Relaxed structures: Fm-3m Li2O(111) on R-3m RbPrSe2(0001)

7 cells of Li2O(111) on 4 of RbPrSe2(0001), with [3-1-2] along [1-210]; the film is strained by +2.5% and +2.5% in the plane and −1.0% along its normal. The learned potential PET-MAD placed the film on the substrate, for up to three pairs of terminations. DFT then relaxed up to 6 Å on each side of the interface, with the rest of the substrate held and the rest of the film rigid, and the same atoms of each slab alone.

The interface (98 Li, 49 O, 12 Pr, 12 Rb and 24 Se atoms), relaxed in r2SCAN+rVV10:
195
Lattice="-8.7556 0 0 4.3778 -7.5826 0 0 0 56" pbc="T T F"
Rb -2.218 -3.811 7.021
Rb -4.407 -0.019 7.021
Se -0.006 -5.057 9.045
Se -2.195 -1.266 9.045
Se -4.381 -5.056 9.08
Se -6.569 -1.265 9.08
Pr -2.21 -6.33 10.71
Pr 2.205 -6.309 10.679
Pr -4.399 -2.538 10.71
Pr 0.016 -2.518 10.679
Se -2.189 -3.791 12.337
Se 2.189 -3.791 12.337
Se -4.378 0 12.337
Se 0 0 12.337
Rb -4.378 -5.055 14.675
Rb 0 -5.055 14.675
Rb -6.567 -1.264 14.675
Rb -2.189 -1.264 14.675
Se -2.189 -6.319 17.014
Se 2.189 -6.319 17.014
Se -4.378 -2.527 17.014
Se 0 -2.527 17.014
Pr -2.189 -3.791 18.637
Pr 2.189 -3.791 18.637
Pr -4.378 0 18.637
Pr 0 0 18.637
Se -4.378 -5.055 20.259
Se 0 -5.055 20.259
Se -6.567 -1.264 20.259
Se -2.189 -1.264 20.259
Rb -2.189 -6.319 22.598
Rb 2.189 -6.319 22.598
Rb -4.378 -2.527 22.598
Rb 0 -2.527 22.598
Se -6.56 -3.797 24.901
Se -2.18 -3.795 24.927
Se -8.75 -0.003 24.899
Se -4.372 -0.002 24.926
Pr -4.394 -5.073 26.532
Pr 0.031 -5.046 26.538
Pr -6.586 -1.282 26.531
Pr -2.159 -1.252 26.531
Se -2.207 -6.343 28.127
Se -4.401 -2.542 28.12
Se 2.222 -6.307 28.173
Se 0.026 -2.516 28.176
Rb -2.195 -3.796 30.07
Rb -4.36 -0.028 30.081
Li -3.49 -7.5 32.01
Li 2.803 -5.338 32.005
Li 0.4 -3.099 32.084
Li -5.347 -2.147 32.173
Li -2.122 -0.957 32.227
Li -0.327 -6.325 32.442
Li -2.861 -4.258 32.527
O 1.545 -6.764 32.793
O -4.081 -5.679 32.837
O -0.952 -4.575 32.82
O -6.572 -3.5 32.822
O -3.427 -2.432 32.787
O -0.301 -1.329 32.805
O -5.922 -0.266 32.791
Li -4.06 -0.672 33.447
Li 3.463 -7.075 33.46
Li -2.278 -6.156 33.481
Li 1.001 -4.892 33.463
Li -4.802 -3.92 33.482
Li -1.476 -2.766 33.46
Li -7.202 -1.664 33.453
Li 1.558 -6.764 34.751
Li -4.082 -5.674 34.804
Li -0.942 -4.612 34.757
Li -6.588 -3.475 34.793
Li -3.431 -2.446 34.751
Li -0.308 -1.319 34.772
Li -5.921 -0.286 34.782
O 3.435 -7.117 35.421
O -2.193 -6.05 35.416
O 0.935 -4.952 35.416
O -4.697 -3.872 35.42
O -1.562 -2.79 35.413
O -7.192 -1.696 35.421
O -4.064 -0.63 35.41
Li -3.435 -7.486 36.073
Li -0.31 -6.4 36.068
Li 2.798 -5.317 36.068
Li -2.81 -4.231 36.071
Li 0.296 -3.149 36.066
Li -5.304 -2.071 36.074
Li -2.194 -0.984 36.063
Li 3.438 -7.122 37.37
Li -2.191 -6.039 37.37
Li 0.936 -4.956 37.37
Li -4.692 -3.873 37.37
Li -1.565 -2.789 37.37
Li -7.194 -1.706 37.37
Li -4.067 -0.623 37.37
O -3.442 -7.483 38.022
O -0.315 -6.4 38.022
O 2.812 -5.317 38.022
O -2.816 -4.234 38.022
O 0.311 -3.151 38.022
O -5.318 -2.067 38.022
O -2.191 -0.984 38.022
Li 1.562 -6.761 38.674
Li -4.067 -5.678 38.674
Li -0.94 -4.595 38.674
Li -6.569 -3.512 38.674
Li -3.442 -2.428 38.674
Li -0.315 -1.345 38.674
Li -5.943 -0.262 38.674
Li -3.442 -7.483 39.978
Li -0.315 -6.4 39.978
Li 2.812 -5.317 39.978
Li -2.816 -4.234 39.978
Li 0.311 -3.151 39.978
Li -5.318 -2.067 39.978
Li -2.191 -0.984 39.978
O 1.562 -6.761 40.63
O -4.067 -5.678 40.63
O -0.94 -4.595 40.63
O -6.569 -3.512 40.63
O -3.442 -2.428 40.63
O -0.315 -1.345 40.63
O -5.943 -0.262 40.63
Li 3.438 -7.122 41.282
Li -2.191 -6.039 41.282
Li 0.936 -4.956 41.282
Li -4.692 -3.873 41.282
Li -1.565 -2.789 41.282
Li -7.194 -1.706 41.282
Li -4.067 -0.623 41.282
Li 1.562 -6.761 42.587
Li -4.067 -5.678 42.587
Li -0.94 -4.595 42.587
Li -6.569 -3.512 42.587
Li -3.442 -2.428 42.587
Li -0.315 -1.345 42.587
Li -5.943 -0.262 42.587
O 3.438 -7.122 43.239
O -2.191 -6.039 43.239
O 0.936 -4.956 43.239
O -4.692 -3.873 43.239
O -1.565 -2.789 43.239
O -7.194 -1.706 43.239
O -4.067 -0.623 43.239
Li -3.442 -7.483 43.891
Li -0.315 -6.4 43.891
Li 2.812 -5.317 43.891
Li -2.816 -4.234 43.891
Li 0.311 -3.151 43.891
Li -5.318 -2.067 43.891
Li -2.191 -0.984 43.891
Li 3.44 -7.123 45.183
Li -2.189 -6.039 45.183
Li 0.938 -4.956 45.183
Li -4.691 -3.873 45.183
Li -1.564 -2.79 45.183
Li -7.192 -1.707 45.183
Li -4.065 -0.623 45.183
O -3.438 -7.479 45.825
O -0.311 -6.396 45.825
O 2.816 -5.313 45.825
O -2.813 -4.23 45.825
O 0.314 -3.147 45.825
O -5.314 -2.063 45.825
O -2.187 -0.98 45.825
Li 1.564 -6.764 46.469
Li -4.065 -5.681 46.469
Li -0.937 -4.598 46.469
Li -6.566 -3.514 46.469
Li -3.439 -2.431 46.469
Li -0.312 -1.348 46.469
Li -5.941 -0.265 46.469
Li -3.44 -7.481 47.766
Li -0.313 -6.398 47.766
Li 2.814 -5.315 47.766
Li -2.815 -4.232 47.766
Li 0.312 -3.148 47.766
Li -5.316 -2.065 47.766
Li -2.189 -0.982 47.766
O 1.565 -6.763 48.416
O -4.064 -5.679 48.416
O -0.937 -4.596 48.416
O -6.565 -3.513 48.416
O -3.438 -2.43 48.416
O -0.311 -1.347 48.416
O -5.94 -0.263 48.416
Li 3.441 -7.125 49.024
Li -2.188 -6.042 49.024
Li 0.939 -4.959 49.024
Li -4.69 -3.876 49.024
Li -1.563 -2.792 49.024
Li -7.191 -1.709 49.024
Li -4.064 -0.626 49.024

The strained slab of Fm-3m Li2O(111) alone (98 Li and 49 O atoms), relaxed in r2SCAN+rVV10:
147
Lattice="-8.7556 0 0 4.3778 -7.5826 0 0 0 30.24" pbc="T T F"
Li -3.438 -7.486 6.704
Li -0.311 -6.402 6.704
Li 2.816 -5.319 6.704
Li -2.813 -4.236 6.704
Li 0.314 -3.153 6.704
Li -5.314 -2.07 6.704
Li -2.187 -0.986 6.704
O 1.565 -6.763 7.308
O -4.063 -5.68 7.308
O -0.936 -4.597 7.308
O -6.565 -3.514 7.308
O -3.438 -2.431 7.308
O -0.311 -1.347 7.308
O -5.939 -0.264 7.308
Li 3.441 -7.124 7.963
Li -2.187 -6.041 7.963
Li 0.94 -4.958 7.963
Li -4.689 -3.875 7.963
Li -1.562 -2.792 7.963
Li -7.191 -1.708 7.963
Li -4.064 -0.625 7.963
Li 1.565 -6.763 9.267
Li -4.064 -5.68 9.267
Li -0.937 -4.597 9.267
Li -6.565 -3.513 9.267
Li -3.438 -2.43 9.267
Li -0.311 -1.347 9.267
Li -5.94 -0.264 9.267
O 3.441 -7.124 9.914
O -2.187 -6.041 9.914
O 0.94 -4.957 9.914
O -4.689 -3.874 9.914
O -1.562 -2.791 9.914
O -7.191 -1.708 9.914
O -4.064 -0.625 9.914
Li -3.439 -7.485 10.562
Li -0.312 -6.402 10.562
Li 2.815 -5.318 10.562
Li -2.813 -4.235 10.562
Li 0.314 -3.152 10.562
Li -5.315 -2.069 10.562
Li -2.188 -0.985 10.562
Li 3.441 -7.123 11.859
Li -2.188 -6.04 11.859
Li 0.939 -4.957 11.859
Li -4.689 -3.873 11.859
Li -1.562 -2.79 11.859
Li -7.191 -1.707 11.859
Li -4.064 -0.624 11.859
O -3.438 -7.484 12.512
O -0.311 -6.401 12.512
O 2.816 -5.318 12.512
O -2.813 -4.234 12.512
O 0.314 -3.151 12.512
O -5.315 -2.068 12.512
O -2.188 -0.985 12.512
Li 1.565 -6.762 13.164
Li -4.064 -5.679 13.164
Li -0.937 -4.596 13.164
Li -6.565 -3.512 13.164
Li -3.438 -2.429 13.164
Li -0.311 -1.346 13.164
Li -5.94 -0.263 13.164
Li -3.438 -7.484 14.468
Li -0.311 -6.401 14.468
Li 2.816 -5.318 14.468
Li -2.813 -4.234 14.468
Li 0.314 -3.151 14.468
Li -5.315 -2.068 14.468
Li -2.188 -0.985 14.468
O 1.565 -6.762 15.12
O -4.064 -5.679 15.12
O -0.937 -4.596 15.12
O -6.565 -3.512 15.12
O -3.438 -2.429 15.12
O -0.311 -1.346 15.12
O -5.94 -0.263 15.12
Li 3.441 -7.123 15.772
Li -2.188 -6.04 15.772
Li 0.939 -4.957 15.772
Li -4.689 -3.873 15.772
Li -1.562 -2.79 15.772
Li -7.191 -1.707 15.772
Li -4.064 -0.624 15.772
Li 1.565 -6.762 17.076
Li -4.064 -5.679 17.076
Li -0.937 -4.596 17.076
Li -6.565 -3.512 17.076
Li -3.438 -2.429 17.076
Li -0.311 -1.346 17.076
Li -5.94 -0.263 17.076
O 3.441 -7.123 17.728
O -2.188 -6.04 17.728
O 0.939 -4.957 17.728
O -4.689 -3.873 17.728
O -1.562 -2.79 17.728
O -7.191 -1.707 17.728
O -4.064 -0.624 17.728
Li -3.438 -7.484 18.381
Li -0.311 -6.401 18.381
Li 2.816 -5.318 18.381
Li -2.813 -4.234 18.381
Li 0.314 -3.151 18.381
Li -5.315 -2.068 18.381
Li -2.188 -0.985 18.381
Li 3.443 -7.124 19.672
Li -2.186 -6.04 19.672
Li 0.941 -4.957 19.672
Li -4.687 -3.874 19.672
Li -1.56 -2.791 19.672
Li -7.189 -1.707 19.672
Li -4.062 -0.624 19.672
O -3.435 -7.48 20.314
O -0.308 -6.397 20.314
O 2.819 -5.314 20.314
O -2.809 -4.231 20.314
O 0.317 -3.147 20.314
O -5.311 -2.064 20.314
O -2.184 -0.981 20.314
Li 1.567 -6.765 20.959
Li -4.061 -5.681 20.959
Li -0.934 -4.598 20.959
Li -6.563 -3.515 20.959
Li -3.436 -2.432 20.959
Li -0.309 -1.349 20.959
Li -5.937 -0.265 20.959
Li -3.437 -7.482 22.256
Li -0.31 -6.399 22.256
Li 2.817 -5.316 22.256
Li -2.811 -4.233 22.256
Li 0.316 -3.149 22.256
Li -5.313 -2.066 22.256
Li -2.186 -0.983 22.256
O 1.568 -6.763 22.906
O -4.06 -5.68 22.906
O -0.933 -4.597 22.906
O -6.562 -3.514 22.906
O -3.435 -2.43 22.906
O -0.308 -1.347 22.906
O -5.937 -0.264 22.906
Li 3.444 -7.126 23.514
Li -2.185 -6.043 23.514
Li 0.942 -4.96 23.514
Li -4.686 -3.876 23.514
Li -1.559 -2.793 23.514
Li -7.188 -1.71 23.514
Li -4.061 -0.627 23.514
